Relaxed point defects in Mn3CrP4O16 (Pm)

Each is one defect in a periodic cell, named by the atoms that it adds and removes. Nearby atoms may have rearranged, and its site needn't be the most stable one. Unless it was free, the lattice is the bulk crystal's, which may come from another functional.

One O vacancy (Cr4Mn12O63P16, net moment 6 μB), relaxed in r2SCAN+U:
95
Lattice="9.5374 -5.8515 -0.0157 -19.0748 0 0.0314 0.1373 5.8515 -9.6643" pbc="T T T"
Mn -4.558 0.044 -9.629
O -3.687 1.796 -9.162
O 5.908 1.821 -9.217
O 1.206 1.927 -9.176
O -8.447 4.064 -9.227
O -13.203 4.221 -9.069
O -3.672 4.2 -9.128
O 1.017 4.335 -9.079
O -10.635 2.835 -8.8
O -1.088 2.908 -8.761
O -5.891 3.03 -8.722
O 3.694 2.956 -8.714
P -4.381 2.997 -8.451
P 0.413 3.038 -8.456
P -13.875 2.986 -8.419
O -5.74 0.076 -8.181
O 3.839 0.067 -8.23
P -9.544 3.722 -8.241
O -0.772 -0.64 -8.064
O -10.545 0.088 -8.136
O -4.137 2.946 -6.962
O 0.654 3.021 -6.966
O -13.623 2.93 -6.929
O -9.056 3.179 -6.927
P -5.501 0.028 -6.676
P 4.072 0.039 -6.717
P -10.263 0.084 -6.635
O -3.987 0.005 -6.46
P -0.675 -0.038 -6.543
O 5.592 0.028 -6.505
O -8.749 0.106 -6.43
O 0.809 0.068 -6.419
O -1.411 1.262 -6.254
O -6.179 -1.204 -6.021
O 3.397 -1.185 -6.045
O -10.934 -1.15 -5.959
O -6.187 1.247 -5.993
O 3.401 1.257 -6.031
O -10.953 1.287 -5.931
O -1.416 -1.143 -5.746
Cr -14.784 2.945 -5.374
Cr -5.262 2.964 -5.4
Cr -0.462 2.99 -5.411
Cr -10.032 2.96 -5.233
Mn -12.527 0.015 -4.888
Mn -3.042 0.009 -4.856
Mn -7.694 0.05 -4.873
Mn 1.891 0.059 -4.823
O 5.626 -1.734 -4.383
O -3.92 1.759 -4.383
O -3.918 -1.764 -4.307
O -8.673 -1.677 -4.334
O 0.826 -1.714 -4.263
O -13.467 1.734 -4.321
O -8.643 1.785 -4.293
O 0.809 1.824 -4.333
O -6.461 -2.9 -3.882
O 7.854 -2.932 -3.926
O 3.104 -2.848 -3.872
O -1.704 -2.96 -3.75
P 6.372 -2.921 -3.682
P -3.202 -2.952 -3.581
P -7.945 -2.874 -3.622
P 1.624 -2.871 -3.594
O -6.415 0.051 -3.468
O -11.506 -0.013 -3.319
O -1.91 0.071 -3.342
O 2.902 0.082 -3.184
O 6.082 -2.956 -2.185
O -3.526 -2.965 -2.089
O -8.184 -2.875 -2.113
O 1.38 -2.863 -2.088
P -6.779 0.065 -1.978
P -2.163 -0.04 -1.855
O -8.277 0.069 -1.877
P -11.762 -0.045 -1.82
P -16.5 0.081 -1.687
O -13.262 -0.016 -1.553
O -3.656 0.016 -1.597
O 1.068 0.136 -1.481
O 3.434 -4.605 -1.232
O -11.05 -1.269 -1.19
O -1.491 -1.296 -1.241
O -6.129 -1.138 -1.227
O 8.134 -4.769 -1.098
O -1.51 -4.709 -1.143
O -6.281 -4.569 -0.983
O -15.805 -1.122 -0.992
Mn -6.988 -2.788 -0.655
Mn -2.328 -2.959 -0.623
Mn -11.874 -2.92 -0.644
Mn 2.569 -2.901 -0.627
Mn 0.19 -5.647 -0.238
Mn -0.127 -0.087 -0.053
Mn 4.873 -5.804 -0.031

One Mn vacancy (Cr4Mn11O64P16, net moment 1 μB), relaxed in r2SCAN+U:
95
Lattice="9.5374 -5.8515 -0.0157 -19.0748 0 0.0314 0.1373 5.8515 -9.6643" pbc="T T T"
O 1.202 1.723 -9.191
O -3.618 1.792 -9.18
O -8.147 1.982 -9.194
O 1.315 4.029 -9.227
O 5.989 1.867 -9.1
O -13.306 4.241 -9.089
O -3.477 4.149 -9.025
O -8.459 4.335 -9.011
O -10.532 2.84 -8.833
O -1.009 2.94 -8.794
O 3.632 2.856 -8.799
O -5.786 3.065 -8.783
Mn 6.124 0.078 -8.492
P -9.049 2.979 -8.467
P 0.484 2.955 -8.493
P -13.958 3.004 -8.447
P -4.32 2.962 -8.441
O -5.748 0.038 -8.192
O -1.013 0.025 -8.206
O 4.159 0.048 -8.197
O 8.032 0.013 -8.091
O -8.954 2.905 -6.954
O 0.64 2.957 -6.99
O -13.76 2.947 -6.944
O -4.135 2.909 -6.935
P -5.568 0.012 -6.681
P -0.798 0.007 -6.704
P 4.026 0.006 -6.672
P -10.485 0.002 -6.64
O -8.955 0.001 -6.55
O 0.723 -0.008 -6.464
O -4.046 -0.009 -6.435
O 5.561 -0.002 -6.347
O -6.264 -1.207 -6.014
O -1.49 -1.208 -6.014
O 3.33 -1.223 -6.05
O -6.253 1.233 -6.013
O -1.463 1.227 -6.011
O 3.313 1.208 -6.017
O -11.057 -1.233 -5.869
O -11.072 1.223 -5.862
Cr -14.849 2.949 -5.363
Cr -10.094 2.918 -5.397
Cr -5.294 2.902 -5.39
Cr -0.52 2.931 -5.415
Mn -7.902 0.009 -4.949
Mn -3.041 -0.03 -4.91
Mn 1.673 -0.015 -4.898
Mn -12.566 -0.018 -4.729
O 0.872 1.784 -4.464
O 0.818 -1.773 -4.411
O -8.729 -1.734 -4.359
O -8.758 1.736 -4.371
O -3.957 1.703 -4.368
O 5.601 -1.791 -4.314
O -3.977 -1.748 -4.329
O -13.503 1.743 -4.291
O 7.838 -3.003 -3.882
O -6.476 -2.904 -3.858
O -1.736 -2.905 -3.874
O 3.026 -2.935 -3.892
P 1.544 -2.951 -3.652
P 6.349 -2.999 -3.635
P -7.964 -2.911 -3.637
P -3.215 -2.922 -3.6
O -6.829 0.047 -3.425
O -11.45 -0.021 -3.272
O -2.028 -0.04 -3.349
O 2.726 -0.031 -3.344
O 0.184 0.15 -2.526
O -8.27 -2.981 -2.156
O 1.196 -2.929 -2.164
O 6.083 -3.041 -2.14
O -3.479 -2.943 -2.101
P -1.33 -0.149 -2.012
P -7.004 0.029 -1.882
P -16.452 -0.121 -1.805
P -11.726 -0.098 -1.772
O -13.23 -0.041 -1.561
O -8.515 -0.041 -1.607
O -1.3 -1.515 -1.395
O 1.08 0.025 -1.388
O 3.158 -4.536 -1.308
O 3.193 -1.439 -1.268
O -6.273 -1.195 -1.322
O -11.053 -1.344 -1.17
O -6.152 -4.862 -1.11
O -1.434 -4.801 -1.074
O 7.755 -4.962 -1.041
Mn -11.715 -3.086 -0.703
Mn 2.294 -3 -0.583
Mn -2.261 -2.948 -0.633
Mn -7.108 -2.766 -0.598
Mn -4.713 -5.826 0.006
Mn -9.532 -0.034 -0.035

One Cr vacancy (Cr3Mn12O64P16, net moment 7.9 μB), relaxed in r2SCAN+U:
95
Lattice="9.5374 -5.8515 -0.0157 -19.0748 0 0.0314 0.1373 5.8515 -9.6643" pbc="T T T"
Mn -9.327 0.017 -9.64
Mn 0.201 -0.011 -9.638
O -3.643 1.802 -9.264
O -3.651 4.123 -9.256
O -8.465 1.748 -9.164
O 0.97 1.74 -9.2
O 5.816 1.784 -9.2
O 0.97 4.13 -9.198
O -13.289 4.195 -9.196
O -8.472 4.143 -9.103
O -5.874 2.936 -8.794
O 3.589 2.95 -8.811
O -10.681 2.939 -8.747
O -1.258 2.939 -8.736
P -9.178 2.929 -8.454
P 0.261 2.935 -8.512
P -13.981 2.987 -8.495
P -4.383 2.957 -8.431
O -10.509 0.014 -8.171
O -5.761 0.035 -8.173
O -1.011 0.011 -8.192
O 3.828 -0.006 -8.226
O -4.133 2.94 -6.994
O 0.524 2.93 -7.015
O -13.73 3.054 -7.005
O -8.988 2.872 -6.95
P -10.305 -0.021 -6.657
P -5.599 0.019 -6.659
P -0.765 0.01 -6.677
P 3.976 0.11 -6.696
O -8.772 -0.036 -6.468
O 0.749 0.032 -6.501
O 5.478 0.016 -6.422
O -4.119 0.068 -6.35
O 3.36 1.444 -6.165
O -10.969 -1.256 -6.007
O -6.313 -1.229 -5.985
O -1.427 -1.215 -5.981
O 3.122 -0.933 -5.962
O -10.989 1.18 -5.956
O -1.443 1.233 -5.996
O -6.478 1.084 -5.939
Cr -10.048 2.922 -5.371
Cr -0.528 2.926 -5.411
Cr -14.788 2.965 -5.39
Mn -7.679 0.001 -4.995
Mn 1.824 0.081 -4.989
Mn -12.593 -0.032 -4.828
Mn -3.053 0.084 -4.81
O 0.786 -1.894 -4.392
O -8.653 -1.703 -4.396
O -3.914 -1.71 -4.351
O -8.653 1.587 -4.379
O -13.481 1.787 -4.368
O 0.857 1.773 -4.412
O 5.732 -1.653 -4.284
O -3.8 1.705 -4.248
O -6.44 -2.919 -3.876
O -1.71 -2.945 -3.872
O 7.915 -2.896 -3.899
O 3.078 -2.935 -3.84
P 1.615 -3.023 -3.665
P -7.927 -2.901 -3.659
P 6.378 -2.893 -3.682
P -3.199 -2.905 -3.644
O -6.742 -0.049 -3.368
O 2.786 0.074 -3.364
O -1.914 -0.059 -3.322
O -11.484 0.094 -3.303
O 1.222 -3.033 -2.176
O -8.23 -2.922 -2.168
O 6.16 -2.892 -2.151
O -3.544 -2.911 -2.15
P -6.98 -0.025 -1.853
P -2.212 -0.061 -1.827
P -16.531 -0.022 -1.842
P -11.776 0.097 -1.811
O -13.286 0.03 -1.599
O -8.479 -0.03 -1.562
O -3.719 0.022 -1.613
O 1.039 0.002 -1.594
O 3.267 -4.673 -1.202
O -1.604 -4.481 -1.167
O -1.59 -1.34 -1.172
O 3.222 -1.255 -1.24
O -6.242 -1.212 -1.183
O 8.061 -4.755 -1.118
O -6.25 -4.722 -1.109
O -11.036 -1.061 -1.087
Mn 2.408 -2.952 -0.705
Mn -11.791 -2.904 -0.664
Mn -7.052 -2.927 -0.655
Mn -2.525 -2.91 -0.561
Mn 4.826 -5.784 -0.046
Mn -14.308 -0.012 -0.038
